Relaxed point defects in PSbGa2 (I-42d)

Each is one defect in a periodic cell, named by the atoms that it adds and removes. Nearby atoms may have rearranged, and its site needn't be the most stable one. Unless it was free, the lattice is the bulk crystal's, which may come from another functional.

Sb in place of one Ga atom (Ga63P32Sb33, charge +2), relaxed in r2SCAN+rVV10:
128
Lattice="0 -11.5469 -11.4504 -11.5469 0 -11.4504 11.5469 0 -11.4504" pbc="T T T"
Ga -1.493 -9.918 -30.015
Sb 0.002 -11.536 -28.608
P 2.892 -8.647 -28.595
Ga -4.118 -10.124 -27.192
Ga 1.668 -10.103 -27.174
Ga -1.665 -7.214 -27.186
P -2.882 -11.543 -25.758
P 2.887 -11.545 -25.753
Sb -0.001 -8.654 -25.765
Sb 5.769 -8.663 -25.766
P 2.883 -5.766 -25.752
Ga -7.153 -10.404 -24.393
Ga -1.434 -10.32 -24.332
Ga 4.331 -10.315 -24.328
Ga -4.327 -6.997 -24.329
Ga 1.44 -6.997 -24.328
Ga -1.435 -4.554 -24.329
P -0.001 -11.542 -22.897
P 5.77 -11.542 -22.899
Sb -2.881 -8.655 -22.908
Sb 2.884 -8.657 -22.902
Sb 8.641 -8.655 -22.911
P 0.001 -5.773 -22.896
P 5.772 -5.777 -22.898
Sb 2.883 -2.902 -22.908
Sb -10.283 -10.095 -21.459
Ga -4.526 -10.095 -21.475
Ga 1.224 -10.096 -21.471
Ga 6.982 -10.093 -21.473
Ga -1.223 -7.22 -21.469
Ga 4.544 -7.221 -21.473
Ga -4.547 -4.315 -21.468
Ga 1.225 -4.339 -21.465
Ga -6.954 -7.174 -21.43
Ga -1.268 -1.488 -21.442
Sb -2.884 -5.765 -20.053
Sb 8.645 -11.542 -20.048
P -5.749 -8.653 -20.04
P 0 -8.659 -20.04
P 5.769 -8.656 -20.037
P 11.467 -8.545 -19.951
Sb 2.887 -5.776 -20.04
Sb 8.645 -5.763 -20.024
P -0.002 -2.899 -20.036
P 5.779 -2.897 -20.027
Sb 3.025 -0.09 -19.911
Ga -1.445 -9.88 -18.614
Ga 4.321 -9.886 -18.618
Ga -7.168 -9.81 -18.556
Ga -10.051 -7.379 -18.561
Ga -4.312 -7.413 -18.607
Ga 1.442 -7.435 -18.614
Ga 7.207 -7.437 -18.606
Ga -7.208 -4.109 -18.613
Ga -1.458 -4.116 -18.602
Ga 4.318 -4.12 -18.607
Ga -4.329 -1.665 -18.604
Ga 1.394 -1.701 -18.558
Sb 0.001 -11.546 -17.19
Sb 5.772 -11.541 -17.19
P -2.888 -8.659 -17.183
P 2.886 -8.658 -17.185
P 8.64 -8.651 -17.157
Sb -5.772 -5.768 -17.181
Sb -0.002 -5.775 -17.185
Sb 5.772 -5.769 -17.174
Sb 11.528 -5.756 -17.167
P -2.888 -2.883 -17.174
P 2.889 -2.892 -17.164
Sb 5.774 -0.012 -17.176
Ga -4.115 -10.089 -15.753
Ga 1.669 -10.111 -15.773
Ga -1.677 -7.199 -15.763
Ga 4.098 -7.21 -15.76
Ga -7.418 -1.459 -15.773
Ga -7.423 -7.189 -15.727
Ga -9.87 -4.333 -15.749
Ga -4.113 -4.332 -15.75
Ga 1.647 -4.335 -15.747
Ga 7.436 -4.332 -15.745
Ga -1.671 -1.443 -15.739
Ga 4.103 -1.435 -15.736
Sb -0.002 -8.661 -14.355
Sb 5.764 -8.644 -14.323
P -2.889 -5.77 -14.316
P 2.885 -5.77 -14.316
P 8.659 -5.769 -14.308
Sb -5.772 -2.888 -14.32
Sb 0.002 -2.879 -14.319
Sb 5.771 -2.886 -14.32
Sb 11.529 -2.892 -14.334
Ga -1.477 -10.277 -12.93
Ga -4.345 -6.987 -12.898
Ga 1.375 -6.958 -12.933
Ga -7.199 -4.551 -12.889
Ga -1.448 -4.535 -12.9
Ga 4.329 -4.539 -12.887
Ga -10.061 -1.269 -12.939
Ga -4.317 -1.242 -12.895
Ga 1.433 -1.219 -12.88
Ga 7.198 -1.214 -12.889
Sb 3.015 -8.584 -11.599
P 5.779 -5.76 -11.457
P -0.005 -5.749 -11.453
Sb 2.891 -2.877 -11.462
Sb 8.648 -2.886 -11.475
P 11.484 -0.091 -11.535
P -5.742 -0.008 -11.45
Sb -2.882 -2.888 -11.449
Ga -1.275 -7.171 -10.066
Ga -6.95 -1.502 -10.081
Ga -4.55 -4.326 -10.034
Ga 1.223 -4.296 -10.033
Ga -1.224 -1.441 -10.025
Ga 4.547 -1.441 -10.022
Sb 2.881 -5.753 -8.607
P -0.002 -2.878 -8.59
P 5.774 -2.878 -8.591
Sb -2.884 0.001 -8.592
Sb 2.884 0.001 -8.596
Ga -1.449 -4.094 -7.164
Ga -4.313 -1.659 -7.165
Ga 1.451 -1.659 -7.165
P -2.888 -2.884 -5.721
P 2.886 -2.894 -5.738
Ga -1.663 -1.424 -4.31
P -2.9 0.001 -2.875
P 2.898 -0.014 -2.898

Ga in place of one Sb atom (Ga65P32Sb31, charge -2), relaxed in r2SCAN+rVV10:
128
Lattice="0 -11.5469 -11.4504 -11.5469 0 -11.4504 11.5469 0 -11.4504" pbc="T T T"
P 0.004 -11.546 -34.327
Sb -2.844 -11.515 -31.439
Ga -1.285 -9.984 -29.918
Ga 0.002 -11.544 -28.625
Sb 5.761 -11.541 -28.63
P -2.859 -8.682 -28.638
P 2.878 -8.672 -28.609
Sb 0.004 -5.786 -28.627
Ga 1.578 -10.261 -27.349
Ga -4.075 -10.111 -27.191
Ga -1.659 -7.245 -27.187
P 2.885 -11.521 -25.768
P 8.662 -11.546 -25.756
Sb 0.043 -8.702 -25.819
P -2.879 -5.779 -25.765
P 2.887 -5.778 -25.76
Ga -1.429 -10.323 -24.373
Ga 1.414 -7.023 -24.36
Ga -7.208 -10.311 -24.329
Ga 4.34 -10.346 -24.334
Ga -4.332 -7.004 -24.338
Ga -1.44 -4.554 -24.327
Sb -8.662 -8.661 -22.896
Sb -2.877 -8.673 -22.92
Sb 2.893 -8.66 -22.914
P 0.006 -5.784 -22.903
P 5.775 -5.774 -22.897
Sb -2.876 -2.884 -22.896
Sb 2.884 -2.885 -22.892
Ga -4.549 -10.092 -21.479
Ga 1.228 -10.1 -21.483
Ga -6.997 -7.218 -21.472
Ga -1.233 -7.223 -21.479
Ga 4.548 -7.225 -21.464
Ga -4.544 -4.326 -21.473
Ga 1.204 -4.319 -21.466
Ga -10.31 -10.097 -21.435
Ga 7.031 -10.126 -21.442
Ga -1.227 -1.448 -21.436
P -5.774 -8.661 -20.038
P 0.002 -8.659 -20.041
P 5.786 -8.664 -20.035
P 11.536 -8.661 -20.027
Sb -2.883 -5.773 -20.04
Sb 2.886 -5.767 -20.042
P -5.768 -2.883 -20.038
P 0.018 -2.882 -20.023
P 5.766 -2.884 -20.034
Sb 2.849 -0.032 -19.987
Ga -7.249 -9.878 -18.62
Ga -1.449 -9.886 -18.613
Ga 4.338 -9.891 -18.603
Ga -10.088 -7.457 -18.614
Ga 7.242 -7.454 -18.589
Ga -4.33 -7.429 -18.613
Ga 1.446 -7.426 -18.605
Ga -7.213 -4.115 -18.615
Ga -1.453 -4.088 -18.615
Ga 4.31 -4.095 -18.589
Ga -4.293 -1.667 -18.619
Ga 1.293 -1.562 -18.461
P -2.888 -8.66 -17.175
P 2.89 -8.659 -17.173
Sb -5.771 -5.771 -17.171
Sb 0.001 -5.76 -17.178
Sb 5.776 -5.774 -17.191
P -8.656 -2.887 -17.175
P -2.872 -2.872 -17.16
P 2.866 -2.868 -17.186
P 8.661 -2.888 -17.172
Sb -5.756 -0.004 -17.179
Ga -1.57 -1.285 -15.896
Ga -7.446 -7.222 -15.758
Ga -1.657 -7.206 -15.751
Ga -4.096 -4.32 -15.759
Ga -4.118 -10.111 -15.748
Ga 1.662 -10.105 -15.741
Ga 4.119 -7.206 -15.743
Ga -9.886 -4.34 -15.749
Ga 1.666 -4.305 -15.735
Ga 7.433 -4.343 -15.743
Ga -7.426 -1.435 -15.748
Ga 4.085 -1.439 -15.741
Sb -0.037 -2.846 -14.368
Sb -5.777 -8.66 -14.314
Sb -0.001 -8.658 -14.312
Sb 5.78 -8.667 -14.328
P -2.882 -5.768 -14.311
P 2.886 -5.77 -14.312
Sb -11.545 -2.889 -14.312
Sb -5.769 -2.886 -14.314
Sb 5.772 -2.882 -14.326
P -8.657 0 -14.306
P -2.877 -0.028 -14.316
Ga -1.431 -10.323 -12.869
Ga -4.326 -7.003 -12.884
Ga 1.446 -6.995 -12.876
Ga -7.216 -4.543 -12.882
Ga -1.41 -4.524 -12.911
Ga 4.336 -4.543 -12.885
Ga -10.111 -1.222 -12.871
Ga -4.335 -1.202 -12.883
Ga 1.435 -1.223 -12.924
Ga 7.213 -1.236 -12.878
P 0 -5.762 -11.454
P 5.776 -5.773 -11.453
Sb -2.888 -2.888 -11.463
Sb 2.881 -2.873 -11.47
P 0.002 -0.001 -11.46
Sb -2.881 -8.66 -11.442
P -5.784 -0.001 -11.437
P 5.789 0.001 -11.437
Ga -1.2 -7.224 -10.017
Ga -4.544 -4.322 -10.014
Ga 1.236 -4.322 -10.029
Ga 4.553 -1.453 -10.028
Ga -7.026 -1.421 -9.991
Ga -1.224 -1.446 -10.032
Sb -2.884 -5.78 -8.591
Sb 2.885 -5.772 -8.59
P 0.001 -2.888 -8.589
Sb -2.889 -0.001 -8.595
Sb 2.891 0.001 -8.595
Ga -1.442 -4.122 -7.154
Ga -4.334 -1.656 -7.152
Ga 1.452 -1.66 -7.161
Sb 0.001 0.001 -5.727
Ga -1.66 -1.44 -4.291

Ga in place of one P atom (Ga65P31Sb32, charge -2), relaxed in r2SCAN+rVV10:
128
Lattice="0 -11.5469 -11.4504 -11.5469 0 -11.4504 11.5469 0 -11.4504" pbc="T T T"
Ga -1.451 -9.888 -30.084
P -2.883 -8.664 -28.63
Ga -4.115 -10.102 -27.201
Ga 1.656 -10.107 -27.201
Ga -1.666 -7.21 -27.202
P 2.888 -11.544 -25.764
Sb -0.002 -8.657 -25.767
Ga -7.234 -10.314 -24.336
Ga -1.446 -10.32 -24.334
Ga 4.342 -10.321 -24.333
Ga -4.332 -6.99 -24.345
Ga 1.431 -6.988 -24.329
Ga -1.446 -4.516 -24.335
Sb -8.653 -8.655 -22.869
Sb -2.892 -8.656 -22.905
Sb 2.887 -8.657 -22.909
P -0.01 -5.762 -22.897
P 5.77 -5.772 -22.897
Sb -2.899 -2.892 -22.87
Ga -0.005 -0.001 -22.875
Ga -4.56 -10.1 -21.475
Ga 1.225 -10.094 -21.469
Ga 7.039 -10.1 -21.48
Ga -10.404 -10.048 -21.474
Ga -6.987 -7.221 -21.488
Ga -1.232 -7.211 -21.469
Ga 4.555 -7.224 -21.467
Ga -4.565 -4.326 -21.489
Ga 1.22 -4.299 -21.475
Ga -1.146 -1.502 -21.472
Sb -8.695 -11.508 -20.07
Sb 2.882 -5.77 -20.06
Sb -2.857 -0.038 -20.071
Sb -2.892 -11.545 -20.043
P -5.78 -8.661 -20.034
P -0.005 -8.656 -20.035
P 5.785 -8.67 -20.047
P -11.529 -8.604 -19.98
Sb -8.651 -5.776 -20.042
Sb -2.904 -5.771 -20.041
P -5.772 -2.886 -20.033
P -0.022 -2.944 -19.976
Ga -7.245 -9.901 -18.624
Ga -1.449 -9.889 -18.601
Ga 4.335 -9.884 -18.613
Ga -10.105 -7.394 -18.571
Ga -4.331 -7.439 -18.609
Ga 1.452 -7.427 -18.612
Ga 7.224 -7.435 -18.615
Ga -1.449 -4.153 -18.569
Ga -7.223 -4.108 -18.61
Ga 4.318 -4.112 -18.615
Ga 1.448 -1.659 -18.633
Ga -4.308 -1.643 -18.624
Sb -5.799 -11.543 -17.2
P -8.658 -8.653 -17.167
P -2.895 -8.66 -17.172
P 2.888 -8.661 -17.183
Sb -5.776 -5.772 -17.176
Sb -0.002 -5.795 -17.158
Sb 5.771 -5.773 -17.189
P -8.66 -2.887 -17.172
P -2.895 -2.891 -17.167
P 2.879 -2.884 -17.178
Sb -0.002 0.001 -17.191
Ga -4.151 -10.113 -15.774
Ga 4.113 -7.215 -15.752
Ga 7.429 -4.332 -15.751
Ga -7.405 -1.431 -15.774
Ga 4.111 -1.444 -15.75
Ga 1.66 -10.092 -15.731
Ga -7.437 -7.212 -15.732
Ga -1.649 -7.231 -15.728
Ga -9.906 -4.314 -15.728
Ga -4.117 -4.332 -15.733
Ga 1.661 -4.336 -15.748
Ga -1.66 -1.439 -15.749
P -2.944 -11.541 -14.367
Sb -0.035 -8.685 -14.293
Sb 5.773 -8.66 -14.314
Sb -5.768 -8.648 -14.307
P -8.665 -5.767 -14.309
P -2.889 -5.777 -14.309
P 2.879 -5.781 -14.316
P 8.665 -5.766 -14.316
Sb -11.52 -2.861 -14.294
Sb -5.788 -2.897 -14.308
Sb -0.003 -2.889 -14.315
Sb 5.769 -2.888 -14.313
P -2.892 -0.001 -14.312
Ga -1.464 -10.42 -12.895
Ga 1.441 -7.03 -12.884
Ga -1.438 -4.557 -12.878
Ga 4.327 -4.556 -12.893
Ga -4.348 -1.225 -12.883
Ga 1.441 -1.225 -12.884
Ga 7.227 -1.233 -12.885
Ga -10.091 -1.126 -12.895
Ga -4.326 -6.991 -12.849
Ga -7.229 -4.552 -12.849
Sb -2.87 -8.669 -11.502
P 5.771 -5.774 -11.456
Sb -8.684 -2.874 -11.501
Sb -2.892 -2.888 -11.458
Sb 2.888 -2.889 -11.454
P 0.004 -5.785 -11.448
P -5.788 0.001 -11.449
P -0.003 0.001 -11.447
P 5.781 0 -11.449
Ga -1.226 -7.247 -10.025
Ga -4.561 -4.321 -10.015
Ga 1.226 -4.335 -10.02
Ga -1.23 -1.451 -10.019
Ga -7.044 -1.445 -10.028
Ga 4.554 -1.446 -10.023
Sb -2.887 -5.776 -8.609
P -5.79 -2.875 -8.595
P 0.001 -2.89 -8.585
Sb 2.887 -0.001 -8.592
Ga -1.458 -4.117 -7.162
Ga -4.34 -1.661 -7.162
Ga 1.442 -1.657 -7.151
Sb -0.003 -5.75 -5.71
P -2.893 -2.885 -5.732
Sb -0.002 0.001 -5.715
Sb 5.793 -0.002 -5.749
Ga -1.667 -1.451 -4.279
P 2.935 -0.003 -2.917
